Relaxed surfaces of ScZrBi2 (Pnnm)

Miller indices refer to the conventional cell with roughly a = 6.9 Å, b = 7.3 Å, c = 4.2 Å. A slab's termination, or an adsorbate's site, needn't be the most stable one. Unless it was free, the lattice is the bulk crystal's, which may come from another functional.

A (010) slab (4 Bi, 2 Sc and 2 Zr atoms), relaxed in RPBE:
8
Lattice="4.3274 0 0 0 6.9568 0 0 0 21.3255" pbc="T T F"
Bi 2.164 1.77 7.442
Sc 0 0.147 8.879
Zr 0 3.295 8.886
Bi 2.164 5.222 9.88
Bi 0 1.744 11.445
Sc 2.164 3.625 12.446
Zr 2.164 6.774 12.439
Bi 0 5.248 13.883

A (010) slab with N added as an adsorbate (8 Bi, 1 N, 4 Sc and 4 Zr atoms), relaxed in RPBE with the first 8 atoms held:
17
Lattice="4.3274 6.9568 0 -4.3274 6.9568 0 0 0 21.3255" pbc="T T F"
Bi -2.164 8.726 6.192
Bi 2.164 8.726 6.192
Sc 0 0.147 7.629
Zr 0 3.295 7.636
Sc 0 7.103 7.629
Zr 0 10.252 7.636
Bi -2.164 5.222 8.63
Bi 2.164 5.222 8.63
Bi 0.092 1.774 10.145
Bi -0.092 8.731 10.145
Zr -2.164 6.722 11.226
Sc 2.164 3.752 11.268
Zr 2.164 7.155 11.625
Sc 2.164 10.316 11.653
Bi -0.025 5.299 12.685
N 2.164 8.687 12.7
Bi 0.025 12.255 12.685

A (010) slab with N added as an adsorbate (8 Bi, 1 N, 4 Sc and 4 Zr atoms), relaxed in RPBE with the first 8 atoms held:
17
Lattice="4.3274 6.9568 0 -4.3274 6.9568 0 0 0 21.3255" pbc="T T F"
Bi -2.164 8.726 6.192
Bi 2.164 8.726 6.192
Sc 0 0.147 7.629
Zr 0 3.295 7.636
Sc 0 7.103 7.629
Zr 0 10.252 7.636
Bi -2.164 5.222 8.63
Bi 2.164 5.222 8.63
Bi 0.004 1.709 10.046
Bi 0.004 8.575 10.349
Sc -2.008 3.533 11.086
Sc 2.014 3.533 11.087
Zr -2.539 6.66 11.426
Zr 2.545 6.66 11.426
N 0.003 13.687 12.402
Bi 0.003 5.249 12.581
Bi 0.003 11.414 12.902

A (010) slab (8 Bi, 4 Sc and 4 Zr atoms), relaxed in RPBE with the first 8 atoms held:
16
Lattice="4.3274 6.9568 0 -4.3274 6.9568 0 0 0 21.3255" pbc="T T F"
Bi -2.164 8.726 6.192
Bi 2.164 8.726 6.192
Sc 0 0.147 7.629
Zr 0 3.295 7.636
Sc 0 7.103 7.629
Zr 0 10.252 7.636
Bi -2.164 5.222 8.63
Bi 2.164 5.222 8.63
Bi -0.007 1.746 10.192
Bi 0.007 8.703 10.192
Sc -2.164 3.63 11.204
Sc 2.164 3.617 11.196
Zr -2.164 6.784 11.173
Zr 2.164 6.769 11.189
Bi -0.002 5.254 12.621
Bi 0.002 12.211 12.621

A (011) slab with N added as an adsorbate (8 Bi, 1 N, 4 Sc and 4 Zr atoms), relaxed in RPBE with the first 8 atoms held:
17
Lattice="6.9568 0 0 0 8.7158 0 0 0 21.2502" pbc="T T F"
Bi 5.198 0.042 6.199
Bi 5.237 4.4 6.199
Sc 3.594 2.244 7.608
Zr 6.748 2.195 7.605
Zr 3.688 6.553 7.605
Sc 6.841 6.602 7.608
Bi 1.758 0.045 8.581
Bi 1.72 4.403 8.581
Bi 5.228 2.209 10.117
Bi 5.228 6.602 10.118
Sc 3.381 0.049 11.18
Zr 0.207 0.062 11.18
Zr 3.605 4.426 11.666
Sc 6.802 4.385 11.727
Bi 1.76 2.122 12.602
Bi 1.721 6.692 12.588
N 5.142 4.399 12.733

A (011) slab (8 Bi, 4 Sc and 4 Zr atoms), relaxed in RPBE with the first 8 atoms held:
16
Lattice="6.9568 0 0 0 8.7158 0 0 0 21.2502" pbc="T T F"
Bi 5.198 0.042 6.199
Bi 5.237 4.4 6.199
Sc 3.594 2.244 7.608
Zr 6.748 2.195 7.605
Zr 3.688 6.553 7.605
Sc 6.841 6.602 7.608
Bi 1.758 0.045 8.581
Bi 1.72 4.403 8.581
Bi 5.204 2.209 10.17
Bi 5.231 6.568 10.171
Sc 3.362 0.017 11.143
Zr 0.212 0.052 11.142
Sc 0.115 4.374 11.141
Zr 3.268 4.41 11.142
Bi 1.754 2.211 12.555
Bi 1.725 6.57 12.554
